Relaxed structures from a DFT study of the Σ61 (11 1 0)[001] symmetric tilt grain boundary in bcc W

They can include metastable forms and reference structures, such as a clean host or a free molecule. Learned potentials proposed many of the starting structures, and made any amorphous part.

One form of the boundary (W98), relaxed in r2SCAN:
98
Lattice="3.169 0 0 -1.5845 17.5013 0 0 0 28.4343" pbc="T T T"
W 1.584 13.943 0.112
W 1.584 7.575 0.314
W 1.584 10.751 0.271
W 1.584 4.398 0.386
W 1.584 1.346 0.791
W 0 15.686 1.398
W 0 12.491 1.746
W 0 6.132 1.942
W 0 9.306 1.869
W 0 3.015 2.179
W 1.584 17.39 2.66
W 1.584 14.221 3.159
W 1.584 11.051 3.389
W 1.584 7.873 3.484
W 1.584 4.715 3.628
W 1.584 1.576 3.994
W 0 15.925 4.507
W 0 12.786 4.874
W 0 9.628 5.018
W 0 6.451 5.113
W 0 3.281 5.343
W 0 0.111 5.842
W 1.584 14.486 6.322
W 1.584 8.195 6.633
W 1.584 11.369 6.56
W 1.584 5.01 6.756
W 1.584 1.816 7.104
W 0 16.156 7.711
W 0 13.103 8.115
W 0 6.75 8.23
W 0 9.927 8.187
W 0 3.558 8.39
W 0 0.307 9.009
W 1.584 14.831 9.69
W 1.584 5.281 9.815
W 1.584 8.432 9.782
W 1.584 11.625 9.762
W 1.584 2.061 10.059
W 0 3.798 11.359
W 0 6.899 11.359
W 0 10.065 11.359
W 0 13.298 11.359
W 0 16.604 11.359
W 1.584 2.061 12.66
W 1.584 5.281 12.904
W 1.584 8.432 12.937
W 1.584 11.625 12.957
W 1.584 14.831 13.029
W 0 0.307 13.71
W 0 3.558 14.329
W 0 6.75 14.488
W 0 9.927 14.531
W 0 13.103 14.603
W 0 16.156 15.008
W 1.584 1.816 15.615
W 1.584 5.01 15.963
W 1.584 8.195 16.086
W 1.584 11.369 16.159
W 1.584 14.486 16.397
W 0 0.111 16.877
W 0 3.281 17.376
W 0 6.451 17.606
W 0 9.628 17.701
W 0 12.786 17.845
W 0 15.925 18.211
W 1.584 1.576 18.725
W 1.584 4.715 19.091
W 1.584 7.873 19.235
W 1.584 11.051 19.33
W 1.584 14.221 19.56
W 1.584 17.39 20.059
W 0 3.015 20.539
W 0 6.132 20.777
W 0 9.306 20.85
W 0 12.491 20.973
W 0 15.686 21.321
W 1.584 1.346 21.928
W 1.584 4.398 22.333
W 1.584 7.575 22.405
W 1.584 10.751 22.448
W 1.584 13.943 22.607
W 1.584 17.194 23.227
W 0 2.671 23.907
W 0 5.877 23.979
W 0 9.07 23.999
W 0 12.22 24.032
W 0 15.44 24.276
W 1.584 0.898 25.577
W 1.584 4.203 25.577
W 1.584 7.436 25.577
W 1.584 10.602 25.577
W 1.584 13.703 25.577
W 0 15.44 26.877
W 0 12.22 27.121
W 0 2.671 27.246
W 0 5.877 27.174
W 0 9.07 27.154
W 1.584 17.194 27.927

One form of the boundary (W198), relaxed in r2SCAN:
198
Lattice="6.338 0 0 1.5845 17.5013 0 0 0 28.7594" pbc="T T T"
W 4.004 12.061 0.014
W 7.172 12.062 0.008
W 0.846 8.872 0.46
W 4.009 8.866 0.475
W 0.846 5.708 0.964
W 4.011 5.703 0.958
W 0.823 2.595 1.239
W 3.993 2.596 1.24
W 2.402 16.951 1.329
W 5.571 16.952 1.329
W 2.41 13.791 1.438
W 5.576 13.792 1.442
W 2.429 10.599 1.73
W 5.585 10.604 1.714
W 2.441 7.394 2.339
W 5.615 7.397 2.313
W 2.406 4.319 2.782
W 5.595 4.307 2.764
W 2.398 1.169 2.898
W 5.568 1.164 2.899
W 3.983 15.507 2.946
W 7.15 15.506 2.944
W 3.995 12.345 3.073
W 7.169 12.337 3.075
W 0.854 9.16 3.477
W 4.042 9.067 3.605
W 4.071 5.992 4.215
W 0.841 6.083 4.324
W 0.811 2.873 4.486
W 3.982 2.868 4.483
W 2.39 14.034 4.543
W 5.562 14.04 4.544
W 2.388 17.186 4.512
W 5.557 17.185 4.513
W 2.462 10.857 4.709
W 5.548 10.897 4.678
W 2.73 7.646 5.599
W 2.376 1.315 6.101
W 5.546 1.314 6.104
W 2.37 4.543 6.112
W 5.553 4.541 6.093
W 7.129 9.22 6.101
W 3.961 12.531 6.102
W 7.129 12.513 6.102
W 3.961 15.641 6.103
W 7.13 15.642 6.102
W 5.194 7.643 6.609
W 2.374 10.896 7.525
W 5.459 10.857 7.495
W 0.773 2.873 7.719
W 3.941 2.867 7.723
W 2.36 14.04 7.661
W 5.532 14.033 7.662
W 2.365 17.187 7.694
W 5.535 17.183 7.692
W 0.744 6.081 7.883
W 3.851 5.989 7.99
W 3.88 9.067 8.601
W 7.069 9.158 8.725
W 3.927 12.344 9.131
W 7.091 12.335 9.129
W 2.354 1.165 9.305
W 5.524 1.166 9.308
W 3.939 15.507 9.259
W 7.109 15.506 9.26
W 2.327 4.306 9.441
W 5.517 4.317 9.424
W 2.308 7.396 9.892
W 5.482 7.393 9.866
W 2.337 10.603 10.49
W 5.493 10.598 10.475
W 2.347 13.792 10.762
W 5.512 13.79 10.767
W 2.35 16.95 10.877
W 5.522 16.951 10.874
W 0.762 2.595 10.966
W 3.929 2.595 10.966
W 0.739 5.708 11.24
W 3.912 5.701 11.247
W 3.913 8.864 11.73
W 7.076 8.871 11.744
W 3.919 12.06 12.19
W 7.088 12.06 12.197
W 3.929 15.218 12.417
W 7.097 15.22 12.417
W 2.347 0.867 12.515
W 5.518 0.865 12.518
W 2.34 4.003 12.678
W 5.508 4.003 12.671
W 2.33 7.154 13.026
W 5.497 7.155 13.031
W 2.33 10.346 13.558
W 5.497 10.346 13.554
W 2.34 13.497 13.907
W 5.508 13.497 13.914
W 2.348 16.634 14.07
W 5.518 16.635 14.067
W 0.759 2.28 14.167
W 3.929 2.282 14.168
W 0.751 5.44 14.387
W 3.919 5.44 14.394
W 7.076 8.629 14.839
W 3.913 8.636 14.855
W 3.912 11.798 15.337
W 7.076 11.793 15.344
W 3.929 14.905 15.619
W 7.1 14.906 15.618
W 2.352 0.55 15.709
W 5.521 0.55 15.709
W 2.347 3.709 15.822
W 5.512 3.71 15.818
W 2.338 6.898 16.094
W 5.493 6.902 16.11
W 2.308 10.105 16.693
W 5.482 10.108 16.718
W 2.328 13.195 17.144
W 5.517 13.182 17.162
W 0.772 1.995 17.324
W 3.94 1.994 17.326
W 2.355 16.337 17.279
W 5.524 16.333 17.277
W 0.754 5.165 17.455
W 3.927 5.157 17.453
W 7.068 8.341 17.857
W 3.88 8.434 17.984
W 3.851 11.51 18.595
W 7.081 11.419 18.704
W 2.365 0.316 18.892
W 5.535 0.315 18.892
W 2.36 3.461 18.924
W 5.533 3.467 18.923
W 3.941 14.633 18.863
W 7.112 14.628 18.866
W 2.375 6.604 19.058
W 5.461 6.645 19.089
W 5.193 9.855 19.979
W 0.793 1.859 20.481
W 3.961 1.86 20.483
W 0.793 4.988 20.482
W 3.962 4.97 20.482
W 0.794 8.281 20.481
W 2.37 12.96 20.473
W 5.552 12.958 20.492
W 2.376 16.187 20.483
W 5.546 16.186 20.481
W 2.728 9.858 20.988
W 2.464 6.645 21.875
W 5.549 6.606 21.905
W 2.391 3.468 22.042
W 5.563 3.461 22.041
W 2.388 0.318 22.071
W 5.558 0.314 22.073
W 3.981 14.634 22.103
W 7.15 14.628 22.098
W 7.178 11.42 22.263
W 4.072 11.512 22.369
W 4.042 8.434 22.981
W 0.854 8.343 23.105
W 0.832 5.166 23.509
W 3.996 5.157 23.511
W 0.814 1.996 23.639
W 3.983 1.995 23.639
W 2.399 16.335 23.688
W 5.568 16.337 23.685
W 2.406 13.184 23.804
W 5.595 13.196 23.821
W 2.441 10.108 24.246
W 5.614 10.106 24.271
W 2.43 6.904 24.854
W 5.585 6.899 24.87
W 2.411 3.712 25.147
W 5.576 3.71 25.142
W 2.401 0.551 25.254
W 5.572 0.551 25.257
W 3.994 14.907 25.345
W 7.16 14.907 25.346
W 4.011 11.8 25.626
W 7.184 11.793 25.62
W 0.846 8.63 26.124
W 4.009 8.637 26.11
W 0.835 5.441 26.577
W 4.004 5.441 26.57
W 0.826 2.281 26.796
W 3.993 2.283 26.797
W 2.405 16.636 26.898
W 5.575 16.635 26.894
W 2.415 13.498 27.051
W 5.582 13.498 27.058
W 2.425 10.347 27.411
W 5.592 10.347 27.406
W 2.425 7.156 27.934
W 5.592 7.156 27.938
W 2.415 4.005 28.294
W 5.583 4.004 28.287
W 2.404 0.867 28.447
W 5.575 0.868 28.449
W 3.993 15.22 28.548
W 7.163 15.221 28.547

The cleaved cell (W98), relaxed in r2SCAN:
98
Lattice="3.169 0 0 -1.5845 17.5013 0 0 0 41.4343" pbc="T T F"
W 1.585 2.161 6.415
W 1.585 5.248 6.69
W 1.585 14.792 7.42
W 0 0.497 7.604
W 0 3.577 7.944
W 0 6.657 8.172
W 0 9.804 8.554
W 0 13.134 8.596
W 0 16.239 8.954
W 1.585 1.864 9.393
W 1.585 5.007 9.685
W 1.585 8.147 9.829
W 1.585 11.298 9.994
W 1.585 14.488 10.364
W 0 0.148 10.756
W 0 3.296 11.119
W 0 6.43 11.364
W 0 9.568 11.55
W 0 12.74 11.73
W 0 15.942 12.107
W 1.585 1.599 12.541
W 1.585 4.707 12.862
W 1.585 7.838 13.026
W 1.585 11.013 13.162
W 1.585 14.214 13.435
W 1.585 17.407 13.912
W 0 3.022 14.335
W 0 6.117 14.566
W 0 9.271 14.671
W 0 12.464 14.815
W 0 15.687 15.179
W 1.585 1.352 15.752
W 1.585 4.396 16.137
W 1.585 7.552 16.216
W 1.585 10.722 16.272
W 1.585 13.926 16.445
W 1.585 17.205 17.073
W 0 2.679 17.731
W 0 5.864 17.797
W 0 9.045 17.82
W 0 12.194 17.858
W 0 15.429 18.11
W 1.585 0.909 19.379
W 1.585 4.203 19.405
W 1.585 7.416 19.403
W 1.585 10.579 19.397
W 1.585 13.688 19.396
W 0 15.451 20.692
W 0 12.2 20.933
W 0 5.862 21.015
W 0 9.044 20.978
W 0 2.675 21.083
W 1.585 17.221 21.744
W 1.585 13.94 22.342
W 1.585 10.726 22.517
W 1.585 7.551 22.589
W 1.585 4.393 22.679
W 1.585 1.36 23.075
W 0 15.701 23.623
W 0 12.476 23.966
W 0 9.273 24.123
W 0 6.113 24.244
W 0 3.025 24.496
W 1.585 17.416 24.908
W 1.585 14.227 25.357
W 1.585 11.016 25.605
W 1.585 7.834 25.771
W 1.585 4.708 25.97
W 1.585 1.603 26.304
W 0 15.96 26.699
W 0 12.769 27.038
W 0 9.577 27.26
W 0 6.418 27.459
W 0 3.297 27.725
W 0 0.168 28.082
W 1.585 14.505 28.454
W 1.585 11.318 28.709
W 1.585 8.142 28.926
W 1.585 4.996 29.176
W 1.585 1.859 29.489
W 0 16.227 29.812
W 0 13.067 30.15
W 0 9.873 30.393
W 0 6.702 30.625
W 0 3.569 30.897
W 0 0.436 31.269
W 1.585 14.802 31.628
W 1.585 11.609 31.814
W 1.585 8.419 32.053
W 1.585 5.292 32.369
W 1.585 2.199 32.666
W 0 16.529 32.799
W 0 13.258 33.312
W 0 10.144 33.544
W 0 7.026 33.792
W 0 3.84 33.874
W 1.585 11.843 34.777
W 1.585 8.666 35.02

The cleaved cell (W98), relaxed in r2SCAN:
98
Lattice="3.169 0 0 -1.5845 17.5013 0 0 0 41.4343" pbc="T T F"
W 1.585 11.836 6.536
W 1.585 15.06 6.83
W 0 3.834 7.429
W 0 7.007 7.676
W 0 10.204 7.75
W 0 13.334 8.018
W 0 16.47 8.326
W 1.585 2.191 8.652
W 1.585 5.307 8.923
W 1.585 8.429 9.174
W 1.585 11.587 9.494
W 1.585 14.791 9.779
W 0 0.443 10.026
W 0 3.565 10.401
W 0 6.72 10.705
W 0 9.863 10.908
W 0 13.048 11.161
W 0 16.241 11.478
W 1.585 1.861 11.814
W 1.585 5 12.113
W 1.585 8.145 12.36
W 1.585 11.317 12.602
W 1.585 14.505 12.877
W 0 0.171 13.227
W 0 3.299 13.575
W 0 6.419 13.851
W 0 9.575 14.045
W 0 12.767 14.268
W 0 15.963 14.603
W 1.585 1.608 15
W 1.585 4.711 15.324
W 1.585 7.837 15.528
W 1.585 11.014 15.702
W 1.585 14.23 15.955
W 1.585 17.421 16.401
W 0 3.026 16.809
W 0 6.116 17.059
W 0 9.273 17.182
W 0 12.474 17.341
W 0 15.704 17.68
W 1.585 1.362 18.231
W 1.585 4.398 18.618
W 1.585 7.553 18.711
W 1.585 10.728 18.79
W 1.585 13.941 18.965
W 1.585 17.216 19.569
W 0 2.68 20.222
W 0 5.865 20.29
W 0 9.046 20.327
W 0 12.201 20.373
W 0 15.445 20.614
W 1.585 0.907 21.891
W 1.585 4.201 21.892
W 1.585 7.419 21.895
W 1.585 10.582 21.908
W 1.585 13.694 21.913
W 0 15.446 23.199
W 0 12.201 23.446
W 0 5.865 23.506
W 0 9.047 23.484
W 0 2.675 23.572
W 1.585 17.209 24.247
W 1.585 13.933 24.866
W 1.585 10.726 25.032
W 1.585 7.553 25.079
W 1.585 4.39 25.156
W 1.585 1.35 25.562
W 0 15.686 26.133
W 0 12.468 26.482
W 0 9.277 26.633
W 0 6.118 26.728
W 0 3.016 26.967
W 1.585 17.401 27.409
W 1.585 14.213 27.893
W 1.585 11.016 28.137
W 1.585 7.839 28.258
W 1.585 4.706 28.42
W 1.585 1.589 28.767
W 0 15.932 29.211
W 0 12.752 29.546
W 0 9.583 29.77
W 0 6.422 29.93
W 0 3.29 30.174
W 0 0.142 30.568
W 1.585 14.473 31.03
W 1.585 11.317 31.297
W 1.585 8.136 31.412
W 1.585 4.991 31.577
W 1.585 1.871 31.912
W 0 16.282 32.324
W 0 13.001 32.523
W 0 9.77 32.94
W 0 6.678 33.118
W 0 3.587 33.362
W 0 0.526 33.666
W 1.585 8.362 34.401
W 1.585 5.255 34.641
W 1.585 2.164 34.899
